Relaxed structures from a DFT study of an O vacancy near the interface of Al2O3 on 4H-SiC(0001)

They can include metastable forms and reference structures, such as a clean host or a free molecule. Learned potentials proposed many of the starting structures, and made any amorphous part.

A periodic cell (Al50C75H4O80Si75), relaxed in r2SCAN:
284
Lattice="11.0974 0 0 -0.4268 11.0892 0 0.2194 0.2714 24.2736" pbc="T T T"
C 8.167 0.78 0.117
C 10.316 3.062 0.215
C 7.304 3.729 0.207
C 4.271 4.421 0.172
C 6.475 6.638 0.218
C 0.428 8.19 0.202
C 5.577 9.611 0.176
C 0.046 0.073 0.288
C 5.165 1.498 0.311
C 3.418 7.497 0.27
C 8.667 8.896 0.256
C 2.577 10.461 0.28
C 2.203 2.319 0.374
C 1.282 5.218 0.373
C 9.45 5.96 0.424
Si 6.475 0.247 0.801
Si 8.596 2.503 0.787
Si 5.598 3.252 0.837
Si 4.73 6.171 0.76
Si 6.881 8.382 0.787
Si 0.448 1.822 0.88
Si 7.721 5.43 0.898
Si 1.694 6.998 0.862
Si 3.914 9.189 0.895
Si 0.863 9.879 0.88
Si 8.989 10.665 0.852
Si 3.482 1.055 0.979
Si 2.628 4.037 1
Si 10.695 4.721 1.048
Si 9.905 7.681 0.983
C 6.462 0.276 2.724
C 8.593 2.501 2.724
C 5.596 3.248 2.748
C 4.729 6.204 2.704
C 6.899 8.417 2.712
C 3.466 1.038 2.824
C 0.484 1.783 2.777
C 2.612 4.004 2.847
C 7.725 5.45 2.787
C 1.744 6.946 2.772
C 9.874 7.685 2.839
C 3.884 9.183 2.773
C 0.907 9.905 2.773
C 9.015 10.647 2.753
C 10.711 4.719 2.881
Si 1.75 0.537 3.417
Si 9.862 1.282 3.393
Si 6.886 2.007 3.365
Si 3.908 2.768 3.435
Si 8.99 4.213 3.432
Si 6.012 4.974 3.388
Si 3.041 5.738 3.416
Si 8.154 7.181 3.406
Si 5.179 7.925 3.358
Si 2.18 8.67 3.408
Si 10.292 9.419 3.416
Si 7.309 10.14 3.376
Si 4.337 10.889 3.411
Si 0.905 3.49 3.461
Si 0.054 6.457 3.458
C 1.758 0.532 5.307
C 9.867 1.279 5.297
C 6.879 2.006 5.279
C 3.901 2.753 5.32
C 0.912 3.487 5.338
C 9.005 4.221 5.321
C 6.018 4.971 5.291
C 3.043 5.718 5.312
C 0.056 6.449 5.335
C 8.155 7.185 5.301
C 5.174 7.922 5.273
C 2.186 8.663 5.303
C 10.296 9.415 5.304
C 7.306 10.137 5.28
C 4.323 10.882 5.3
Si 6.456 0.28 5.917
Si 3.469 1.024 5.931
Si 0.479 1.76 5.939
Si 8.577 2.499 5.932
Si 5.611 3.245 5.928
Si 2.623 3.987 5.946
Si 10.72 4.719 5.947
Si 7.727 5.46 5.93
Si 4.75 6.202 5.933
Si 1.763 6.94 5.947
Si 9.865 7.686 5.93
Si 6.876 8.415 5.921
Si 3.896 9.153 5.923
Si 0.907 9.893 5.932
Si 9.01 10.64 5.919
C 6.447 0.273 7.805
C 3.469 1.021 7.818
C 0.486 1.754 7.823
C 8.574 2.498 7.826
C 5.615 3.245 7.821
C 2.627 3.978 7.835
C 10.726 4.716 7.83
C 7.739 5.461 7.817
C 4.754 6.194 7.829
C 1.764 6.927 7.831
C 9.868 7.685 7.808
C 6.875 8.411 7.811
C 3.892 9.149 7.818
C 0.912 9.882 7.817
C 9.009 10.637 7.804
Si 8.142 0.763 8.441
Si 5.181 1.517 8.442
Si 10.292 2.983 8.438
Si 9.445 5.965 8.449
Si 8.581 8.91 8.443
Si 10.726 11.11 8.436
Si 2.197 2.252 8.46
Si 7.31 3.754 8.473
Si 4.336 4.466 8.471
Si 1.342 5.2 8.467
Si 6.465 6.684 8.468
Si 3.47 7.423 8.461
Si 0.479 8.154 8.455
Si 5.598 9.635 8.461
Si 2.614 10.387 8.455
C 8.119 0.756 10.336
C 5.18 1.522 10.32
C 10.284 2.972 10.319
C 9.466 5.98 10.32
C 8.577 8.916 10.322
C 10.73 11.095 10.319
C 2.203 2.252 10.375
C 7.318 3.769 10.404
C 4.341 4.45 10.384
C 1.349 5.178 10.37
C 6.475 6.673 10.359
C 3.462 7.409 10.357
C 0.488 8.138 10.351
C 5.585 9.619 10.364
C 2.613 10.393 10.36
Si 0.477 1.738 10.908
Si 8.57 2.479 10.876
Si 10.713 4.715 10.939
Si 9 10.636 10.912
Si 6.403 0.253 10.989
Si 3.49 1.031 10.972
Si 5.622 3.218 10.995
Si 2.632 3.968 10.995
Si 7.803 5.517 11.048
Si 4.77 6.193 10.97
Si 1.759 6.893 10.976
Si 9.863 7.705 10.97
Si 6.878 8.398 11.003
Si 3.876 9.128 10.961
Si 0.907 9.86 10.954
H 0.481 1.694 12.385
O 8.485 2.419 12.535
O 10.649 4.697 12.526
H 4.737 6.184 12.463
O 9.081 10.739 12.546
O 6.162 0.257 12.61
O 1.839 6.851 12.64
O 9.752 7.896 12.624
O 6.915 8.265 12.602
O 3.731 9.2 12.614
O 0.876 9.674 12.601
O 3.625 1.094 12.652
O 5.623 3.081 12.705
O 2.771 3.967 12.675
O 8.058 5.678 12.684
Al 4.231 10.767 13.466
Al 8.133 7.453 13.574
Al 9.593 1.088 13.726
Al 7.078 2.463 13.704
Al 3.935 2.772 13.722
Al 9.41 4.244 13.673
Al 2.005 8.48 13.686
Al 10.178 9.457 13.69
Al 2.568 5.428 13.938
O 10.31 2.69 14.138
O 10.497 11.161 14.394
O 7.964 1.073 14.577
O 7.796 3.837 14.593
O 8.705 8.942 14.615
O 2.703 10.148 14.589
O 3.947 4.427 14.749
O 2.868 7.103 14.739
O 2.012 1.744 14.822
O 0.462 8.772 14.786
Al 1.107 11.099 14.857
O 1.266 4.596 14.98
Al 0.688 2.862 15.055
O 9.783 5.348 15.055
O 5.154 10.461 15.094
O 7.603 6.867 15.24
Al 6.646 11.238 15.748
Al 7.926 5.196 15.753
Al 4.624 1.511 16.042
Al 0.154 5.555 15.999
Al 3.826 9.679 16.072
Al 8.138 8.437 16.219
Al 4.448 4.469 16.432
Al 2.848 7.216 16.496
O 10.954 2.43 16.629
Al 0.373 8.663 16.617
O 0.592 10.731 16.603
O 6.324 1.491 16.74
O 6.254 4.458 16.743
O 0.989 6.941 16.667
O 4.536 8.051 16.82
O 2.321 8.94 16.854
O 7.345 10.079 16.88
O 3.458 11.214 16.977
O 4.064 2.863 17.148
O 9.693 8.504 17.154
O 8.895 5.109 17.315
O 3.263 5.597 17.285
Al 0.229 0.984 17.557
O 0.345 4.739 17.642
Al 6.816 2.974 17.652
Al 10.025 3.609 17.745
O 7.289 7.489 17.714
Al 1.938 10.511 17.835
O 8.507 2.651 18.049
Al 5.622 7.807 18.204
O 1.84 1.157 18.372
Al 1.882 5.206 18.417
Al 8.644 6.521 18.36
O 9.656 11.256 18.535
Al 3.3 2.151 18.558
O 0.575 9.105 18.608
Al 7.115 10.336 18.671
O 5.539 9.508 18.888
Al 9.898 9.111 18.98
O 10.612 2.652 19.225
O 2.383 3.59 19.201
O 6.155 3.483 19.337
O 2.689 10.045 19.34
Al 9.135 1.493 19.379
O 9.823 7.272 19.425
O 7.356 0.843 19.515
O 4.602 1.209 19.473
O 5.359 6.481 19.51
O 8.181 9.329 19.604
O 1.689 6.469 19.688
Al 4.305 10.493 19.677
O 8.134 5.534 19.756
Al 1.782 8.453 19.816
Al 6.474 5.135 19.932
Al 1.012 2.853 20.088
Al 5.914 2.074 20.439
O 3.392 8.166 20.582
Al 9.431 6.301 20.92
O 10.201 9.72 20.941
O 1.506 1.383 21.034
Al 4.417 6.912 21.052
O 9.605 1.18 21.187
O 0.676 4.191 21.177
Al 1.498 5.826 21.425
Al 8.513 9.198 21.401
O 4.512 10.348 21.441
Al 11.144 0.284 21.48
O 1.365 9.093 21.511
O 4.418 2.573 21.598
O 3.418 5.489 21.599
O 11.015 6.851 21.739
O 8.275 7.409 21.705
O 7.199 2.349 21.78
O 6.446 5.154 21.773
O 5.723 7.891 21.854
O 9.246 4.696 22.01
Al 3.022 9.344 22.036
O 7.265 10.374 21.958
Al 2.978 1.451 22.114
Al 8.256 0.954 22.374
Al 7.654 3.964 22.512
Al -0.007 8.531 22.524
Al 5.753 9.609 22.483
Al 3.93 4.075 22.61
Al 6.879 6.792 22.562
Al 10.842 4.199 22.725
O 2.743 10.967 23.028
O 0.374 0.349 23.136
O 3.508 8.041 23.114
O 9.363 9.149 23.113
O 2.598 2.82 23.173
O 1.226 5.253 23.216
H 5.358 1.762 23.49
H 9.723 6.279 23.61

A periodic cell (Al50C75H4O80Si75, charge +1, net moment 1 μB), relaxed in r2SCAN:
284
Lattice="11.0974 0 0 -0.4268 11.0892 0 0.2194 0.2714 24.2736" pbc="T T T"
C 8.168 0.782 0.119
C 10.316 3.063 0.216
C 7.305 3.73 0.209
C 4.273 4.422 0.174
C 6.477 6.639 0.222
C 0.431 8.187 0.214
C 5.58 9.612 0.178
C 0.047 0.074 0.292
C 5.166 1.499 0.312
C 3.421 7.494 0.27
C 8.672 8.897 0.254
C 2.578 10.459 0.285
C 2.204 2.32 0.379
C 1.283 5.217 0.376
C 9.451 5.96 0.426
Si 6.477 0.249 0.804
Si 8.597 2.504 0.79
Si 5.599 3.252 0.84
Si 4.732 6.171 0.764
Si 6.885 8.383 0.789
Si 0.449 1.823 0.883
Si 7.722 5.431 0.902
Si 1.698 6.995 0.868
Si 3.917 9.188 0.897
Si 0.864 9.88 0.885
Si 8.991 10.666 0.854
Si 3.483 1.054 0.982
Si 2.63 4.037 1.004
Si 9.905 7.68 0.989
Si 10.697 4.721 1.052
C 6.464 0.276 2.726
C 8.594 2.501 2.726
C 4.731 6.203 2.707
C 6.901 8.417 2.714
C 3.468 1.037 2.827
C 0.486 1.783 2.779
C 5.597 3.247 2.75
C 7.726 5.449 2.79
C 1.747 6.945 2.776
C 9.875 7.685 2.843
C 3.886 9.181 2.774
C 0.908 9.905 2.776
C 9.016 10.646 2.755
C 2.614 4.004 2.85
C 10.713 4.719 2.884
Si 1.752 0.537 3.418
Si 9.863 1.282 3.394
Si 6.887 2.007 3.368
Si 3.91 2.767 3.437
Si 8.991 4.213 3.433
Si 6.013 4.973 3.391
Si 3.044 5.737 3.419
Si 8.155 7.181 3.408
Si 5.181 7.923 3.36
Si 2.182 8.669 3.409
Si 10.294 9.42 3.417
Si 7.31 10.14 3.378
Si 4.339 10.888 3.412
Si 0.908 3.49 3.462
Si 0.056 6.457 3.459
C 1.761 0.532 5.309
C 9.868 1.278 5.298
C 6.88 2.005 5.283
C 3.904 2.752 5.324
C 0.915 3.487 5.34
C 9.006 4.221 5.322
C 6.02 4.969 5.296
C 3.046 5.717 5.316
C 0.058 6.45 5.335
C 8.157 7.184 5.304
C 5.176 7.919 5.277
C 2.188 8.663 5.303
C 10.298 9.415 5.306
C 7.307 10.136 5.283
C 4.325 10.88 5.303
Si 6.457 0.279 5.918
Si 3.472 1.022 5.931
Si 0.482 1.759 5.935
Si 8.578 2.498 5.932
Si 5.612 3.244 5.931
Si 2.626 3.986 5.946
Si 10.721 4.72 5.942
Si 7.728 5.459 5.931
Si 4.753 6.199 5.936
Si 1.765 6.941 5.944
Si 9.867 7.687 5.928
Si 6.878 8.413 5.922
Si 3.898 9.151 5.922
Si 0.91 9.893 5.93
Si 9.011 10.639 5.918
C 6.446 0.27 7.811
C 3.473 1.02 7.822
C 0.489 1.754 7.821
C 8.576 2.496 7.829
C 5.616 3.241 7.83
C 2.631 3.975 7.84
C 10.727 4.718 7.824
C 7.74 5.46 7.82
C 4.756 6.189 7.838
C 1.766 6.929 7.829
C 9.87 7.686 7.809
C 6.876 8.406 7.815
C 3.892 9.146 7.821
C 0.915 9.883 7.819
C 9.01 10.636 7.806
Si 8.142 0.76 8.439
Si 5.184 1.515 8.449
Si 10.296 2.986 8.425
Si 9.447 5.966 8.444
Si 8.582 8.909 8.441
Si 10.727 11.11 8.43
Si 2.199 2.249 8.453
Si 7.311 3.753 8.474
Si 4.341 4.46 8.482
Si 1.343 5.202 8.451
Si 6.466 6.68 8.472
Si 3.472 7.419 8.459
Si 0.481 8.156 8.451
Si 5.599 9.629 8.458
Si 2.618 10.387 8.454
C 8.116 0.753 10.34
C 5.183 1.517 10.336
C 10.292 2.98 10.305
C 1.35 5.184 10.349
C 9.471 5.985 10.318
C 8.577 8.916 10.325
C 10.729 11.097 10.316
C 2.202 2.247 10.377
C 7.323 3.768 10.407
C 4.344 4.437 10.412
C 6.477 6.667 10.372
C 3.462 7.401 10.36
C 0.491 8.145 10.354
C 5.582 9.606 10.361
C 2.619 10.395 10.37
Si 8.583 2.482 10.847
Si 0.471 1.74 10.894
Si 10.721 4.723 10.923
Si 0.909 9.867 10.947
Si 9 10.636 10.905
Si 6.397 0.235 10.99
Si 3.495 1.036 10.967
Si 5.638 3.203 11.039
Si 2.618 3.971 10.966
Si 7.813 5.514 11.044
Si 4.77 6.185 10.98
Si 1.756 6.893 10.964
Si 9.866 7.71 10.969
Si 6.879 8.394 11.002
Si 3.874 9.116 10.954
H 0.458 1.703 12.376
O 8.55 2.428 12.509
O 10.693 4.728 12.515
H 4.722 6.183 12.477
O 9.093 10.752 12.544
O 6.13 0.181 12.607
O 1.825 6.849 12.637
O 9.762 7.92 12.629
O 6.917 8.271 12.606
O 3.702 9.173 12.622
O 0.886 9.7 12.603
O 3.608 1.106 12.685
O 5.7 3.039 12.727
O 2.656 3.964 12.662
O 8.097 5.678 12.685
Al 4.213 10.738 13.445
Al 8.148 7.482 13.571
Al 9.609 1.149 13.677
Al 7.166 2.557 13.653
Al 9.436 4.338 13.654
Al 2.018 8.482 13.656
Al 10.164 9.507 13.67
Al 3.479 2.692 13.762
Al 2.509 5.439 13.916
O 10.302 2.752 14.143
O 10.504 11.233 14.382
O 7.966 1.129 14.536
O 7.831 3.889 14.595
O 8.713 8.98 14.617
O 2.734 10.167 14.605
O 2.055 1.806 14.72
O 2.863 7.086 14.732
O 3.841 4.273 14.759
O 0.488 8.881 14.793
Al 1.091 11.037 14.845
O 1.235 4.61 14.987
O 9.782 5.438 15.039
Al 0.661 2.885 15.061
O 7.591 6.909 15.231
O 5.087 10.677 15.156
Al 7.128 0.207 15.733
Al 7.938 5.248 15.738
Al 0.133 5.578 16.012
Al 3.812 9.673 16.107
Al 4.668 1.377 16.208
Al 8.139 8.462 16.217
Al 4.408 4.424 16.424
Al 2.833 7.213 16.49
O 10.983 2.442 16.627
O 0.972 6.965 16.641
Al 0.364 8.681 16.623
O 0.613 10.783 16.606
O 6.366 1.559 16.711
O 6.21 4.465 16.722
O 4.536 8.063 16.797
O 2.309 8.937 16.864
O 7.33 10.106 16.863
O 4.039 2.8 17.138
O 9.691 8.533 17.15
O 3.457 11.157 17.079
O 8.886 5.124 17.301
O 3.243 5.582 17.267
Al 0.23 1.012 17.593
O 0.334 4.763 17.649
Al 6.838 3.038 17.664
O 7.285 7.507 17.704
Al 10.031 3.62 17.752
Al 1.899 10.491 17.893
O 8.518 2.672 18.054
Al 5.616 7.812 18.204
O 1.839 1.156 18.404
Al 1.877 5.207 18.433
Al 8.637 6.538 18.362
O 9.643 11.254 18.522
Al 3.289 2.152 18.602
O 0.575 9.128 18.604
Al 7.104 10.34 18.671
O 5.522 9.518 18.871
Al 9.889 9.139 18.992
O 10.637 2.626 19.198
O 2.379 3.598 19.207
O 6.15 3.502 19.334
Al 9.13 1.49 19.384
O 9.823 7.286 19.419
O 2.667 10.053 19.39
O 7.355 0.853 19.493
O 4.61 1.213 19.472
O 5.352 6.495 19.509
O 8.163 9.328 19.598
O 8.131 5.541 19.745
O 1.681 6.475 19.688
Al 4.295 10.492 19.691
Al 1.768 8.448 19.841
Al 6.469 5.155 19.945
Al 1.01 2.854 20.107
Al 5.909 2.089 20.447
O 3.384 8.165 20.587
Al 9.432 6.308 20.919
O 10.19 9.743 20.909
O 1.507 1.388 21.044
Al 4.413 6.921 21.075
O 9.605 1.195 21.183
O 0.663 4.198 21.173
Al 1.498 5.827 21.436
Al 8.515 9.204 21.401
O 4.513 10.349 21.447
Al 11.141 0.287 21.487
O 1.351 9.086 21.528
O 4.412 2.578 21.591
O 3.414 5.488 21.596
O 11.014 6.851 21.738
O 8.274 7.415 21.699
O 7.199 2.356 21.773
O 6.445 5.164 21.775
O 5.729 7.9 21.855
O 9.242 4.703 22.005
Al 3.016 9.345 22.045
O 7.27 10.384 21.954
Al 2.977 1.451 22.129
Al 8.258 0.963 22.381
Al 7.652 3.97 22.517
Al 5.759 9.617 22.488
Al 3.927 4.078 22.617
Al 6.883 6.801 22.569
Al -0.001 8.512 22.556
Al 10.835 4.206 22.731
O 2.74 10.965 23.031
O 0.369 0.352 23.139
O 3.507 8.03 23.11
O 9.374 9.149 23.105
O 2.598 2.824 23.177
O 1.225 5.254 23.217
H 5.36 1.761 23.491
H 9.72 6.279 23.612

A periodic cell (Al50C75H4O80Si75, charge +2), relaxed in r2SCAN:
284
Lattice="11.0974 0 0 -0.4268 11.0892 0 0.2194 0.2714 24.2736" pbc="T T T"
C 8.178 0.786 0.13
C 10.322 3.074 0.226
C 7.312 3.735 0.211
C 4.282 4.429 0.177
C 6.488 6.645 0.222
C 0.445 8.195 0.213
C 5.59 9.615 0.188
C 0.058 0.083 0.296
C 5.175 1.505 0.315
C 3.43 7.498 0.285
C 8.684 8.904 0.251
C 2.589 10.465 0.295
C 2.21 2.328 0.386
C 1.294 5.226 0.38
C 9.464 5.967 0.425
Si 6.485 0.254 0.809
Si 8.605 2.512 0.795
Si 5.608 3.259 0.843
Si 4.744 6.178 0.769
Si 6.898 8.388 0.79
Si 0.456 1.834 0.887
Si 7.733 5.437 0.901
Si 1.709 7.002 0.876
Si 3.928 9.194 0.906
Si 0.875 9.889 0.889
Si 9.003 10.672 0.856
Si 3.494 1.063 0.986
Si 2.64 4.046 1.008
Si 9.918 7.688 0.987
Si 10.709 4.73 1.061
C 6.477 0.288 2.73
C 8.607 2.512 2.73
C 4.747 6.214 2.71
C 6.917 8.428 2.713
C 3.482 1.051 2.83
C 0.498 1.797 2.782
C 5.612 3.259 2.753
C 7.742 5.46 2.789
C 1.76 6.958 2.781
C 9.89 7.697 2.841
C 3.9 9.194 2.78
C 0.922 9.918 2.779
C 9.03 10.658 2.756
C 2.628 4.017 2.854
C 10.727 4.732 2.889
Si 1.765 0.553 3.417
Si 9.878 1.295 3.394
Si 6.902 2.019 3.369
Si 3.925 2.781 3.436
Si 9.006 4.224 3.433
Si 6.03 4.985 3.39
Si 3.06 5.75 3.418
Si 8.17 7.192 3.403
Si 5.197 7.936 3.358
Si 2.196 8.683 3.408
Si 10.307 9.432 3.414
Si 7.325 10.152 3.376
Si 4.353 10.902 3.412
Si 0.923 3.503 3.463
Si 0.071 6.47 3.459
C 1.777 0.555 5.309
C 9.889 1.295 5.301
C 6.902 2.022 5.287
C 3.924 2.769 5.323
C 0.935 3.505 5.343
C 9.027 4.237 5.324
C 6.042 4.985 5.296
C 3.065 5.734 5.317
C 0.075 6.466 5.336
C 8.174 7.199 5.297
C 5.193 7.935 5.275
C 2.204 8.682 5.301
C 10.315 9.431 5.303
C 7.325 10.152 5.281
C 4.342 10.899 5.303
Si 6.476 0.296 5.912
Si 3.49 1.042 5.927
Si 0.5 1.781 5.938
Si 8.604 2.515 5.932
Si 5.633 3.261 5.928
Si 2.649 4.003 5.94
Si 10.741 4.737 5.938
Si 7.752 5.478 5.926
Si 4.774 6.215 5.929
Si 1.784 6.96 5.934
Si 9.881 7.702 5.917
Si 6.896 8.429 5.912
Si 3.916 9.17 5.912
Si 0.927 9.917 5.917
Si 9.029 10.656 5.911
C 6.467 0.289 7.805
C 3.494 1.044 7.823
C 0.51 1.784 7.836
C 8.61 2.518 7.835
C 5.641 3.262 7.828
C 2.659 3.995 7.838
C 10.756 4.74 7.829
C 7.774 5.481 7.819
C 4.782 6.206 7.834
C 1.786 6.955 7.823
C 9.885 7.705 7.798
C 6.896 8.423 7.807
C 3.913 9.169 7.811
C 0.934 9.918 7.803
C 9.03 10.656 7.801
Si 8.162 0.781 8.428
Si 5.208 1.535 8.44
Si 10.324 3.02 8.445
Si 1.375 5.222 8.431
Si 9.483 5.987 8.442
Si 3.501 7.441 8.434
Si 0.489 8.197 8.412
Si 8.598 8.929 8.427
Si 5.621 9.646 8.444
Si 2.637 10.409 8.439
Si 10.744 11.138 8.422
Si 2.225 2.274 8.455
Si 7.34 3.773 8.458
Si 4.367 4.481 8.479
Si 6.494 6.696 8.463
C 8.135 0.777 10.326
C 5.209 1.538 10.329
C 1.404 5.217 10.338
C 9.526 6.005 10.339
C 3.489 7.424 10.334
C 0.489 8.207 10.296
C 8.591 8.938 10.313
C 5.604 9.617 10.347
C 10.74 11.134 10.31
C 2.233 2.279 10.4
C 10.33 3.033 10.364
C 7.36 3.788 10.374
C 4.379 4.459 10.425
C 6.513 6.674 10.365
C 2.635 10.418 10.361
Si 8.599 2.502 10.84
Si 1.758 6.973 10.839
Si 3.528 1.05 10.944
Si 0.499 1.761 10.909
Si 10.804 4.778 10.948
Si 3.893 9.132 10.928
Si 0.916 9.91 10.933
Si 9.008 10.66 10.884
Si 6.415 0.247 10.975
Si 5.685 3.226 11.023
Si 2.671 4.002 10.977
Si 7.854 5.511 11.016
Si 4.801 6.21 10.987
Si 9.884 7.752 10.955
Si 6.899 8.402 10.988
H 0.503 1.699 12.391
O 8.55 2.441 12.498
H 4.758 6.236 12.473
O 1.623 6.984 12.496
O 9.063 10.767 12.526
O 6.12 0.159 12.581
O 10.976 4.878 12.613
O 9.764 7.945 12.621
O 6.932 8.236 12.589
O 3.699 9.148 12.594
O 0.863 9.755 12.592
O 3.617 1.094 12.685
O 5.79 3.09 12.675
O 8.217 5.614 12.663
O 2.621 4.015 12.753
Al 4.222 10.687 13.414
Al 1.605 5.488 13.546
Al 9.464 4.414 13.639
Al 8.16 7.486 13.576
Al 1.959 8.515 13.623
Al 9.546 1.17 13.659
Al 3.214 2.533 13.715
Al 7.179 2.626 13.652
Al 10.082 9.543 13.659
O 10.274 2.796 14.085
O 10.398 11.248 14.408
O 7.914 1.168 14.531
O 7.869 3.927 14.606
O 2.558 6.982 14.61
O 8.664 8.979 14.608
O 2.693 10.132 14.555
O 1.906 1.709 14.679
O 0.423 8.948 14.792
Al 0.983 10.926 14.844
O 1.179 4.52 15.041
O 9.826 5.517 14.994
Al 0.559 2.8 15.102
O 4.295 2.906 15.105
O 5.032 10.727 15.104
O 7.574 6.891 15.21
Al 7.066 0.226 15.718
Al 7.944 5.256 15.758
Al 0.066 5.53 16.127
Al 3.761 9.693 16.06
Al 8.096 8.462 16.209
Al 4.603 1.535 16.335
Al 2.765 7.151 16.359
Al 4.456 4.226 16.528
O 10.897 2.396 16.649
Al 0.326 8.659 16.644
O 0.557 10.775 16.62
O 6.333 1.556 16.727
O 0.921 6.934 16.678
O 4.482 8.018 16.702
O 6.237 4.437 16.763
O 2.271 8.915 16.796
O 7.28 10.102 16.832
O 3.386 11.2 16.988
O 3.227 5.459 17.12
O 9.645 8.491 17.152
O 8.986 5.161 17.27
O 4.139 2.8 17.52
Al 0.205 0.993 17.645
Al 6.82 2.989 17.735
O 0.364 4.684 17.704
O 7.25 7.483 17.667
Al 10.023 3.591 17.811
Al 1.881 10.48 17.855
O 8.505 2.683 18.11
Al 5.566 7.77 18.138
Al 8.65 6.582 18.345
O 1.827 1.12 18.425
Al 1.918 5.153 18.441
O 9.608 11.213 18.536
O 0.554 9.113 18.588
Al 7.074 10.305 18.653
Al 3.251 2.09 18.829
O 5.491 9.469 18.828
Al 9.872 9.156 19.009
O 10.635 2.562 19.214
O 2.345 3.578 19.303
O 2.685 9.989 19.311
Al 9.102 1.447 19.411
O 6.163 3.474 19.391
O 9.829 7.296 19.427
O 7.336 0.818 19.48
O 5.321 6.467 19.476
O 4.597 1.119 19.577
O 8.131 9.299 19.592
O 8.125 5.552 19.703
O 1.71 6.451 19.662
Al 4.291 10.402 19.728
Al 1.762 8.435 19.824
Al 6.469 5.149 19.941
Al 0.956 2.868 20.174
Al 5.894 2.059 20.494
O 3.365 8.154 20.608
Al 9.429 6.308 20.912
O 10.171 9.744 20.891
O 1.509 1.389 21.052
Al 4.411 6.909 21.06
O 9.595 1.177 21.197
O 0.609 4.226 21.192
Al 1.501 5.827 21.434
Al 8.503 9.194 21.4
Al 11.138 0.271 21.497
O 1.34 9.115 21.51
O 4.504 10.296 21.474
O 4.395 2.581 21.599
O 3.409 5.483 21.595
O 11.025 6.858 21.725
O 8.275 7.407 21.701
O 7.194 2.331 21.794
O 6.446 5.158 21.767
O 5.726 7.874 21.848
O 9.221 4.715 22.002
O 7.26 10.369 21.961
Al 3.001 9.329 22.074
Al 2.965 1.451 22.16
Al 8.255 0.944 22.404
Al 7.644 3.961 22.52
Al 5.758 9.587 22.507
Al 3.924 4.085 22.625
Al 6.885 6.787 22.57
Al 0.007 8.509 22.557
Al 10.81 4.247 22.758
O 2.741 10.965 23.042
O 0.385 0.366 23.142
O 3.509 8.024 23.127
O 9.384 9.154 23.099
O 2.591 2.839 23.184
O 1.225 5.272 23.223
H 5.369 1.766 23.494
H 9.728 6.292 23.61
